Relaxed crystal structures

Cr3Se4 (Fd-3m), relaxed in r2SCAN:
{"group": "Fd-3m", "origin": 2, "cell": {"a": 10.598}, "sites": [["Cr", "8a", 0.125, 0.125, 0.125], ["Cr", "16d", 0.5, 0.5, 0.5], ["Se", "32e", 0.2594, 0.2594, 0.2594]]}
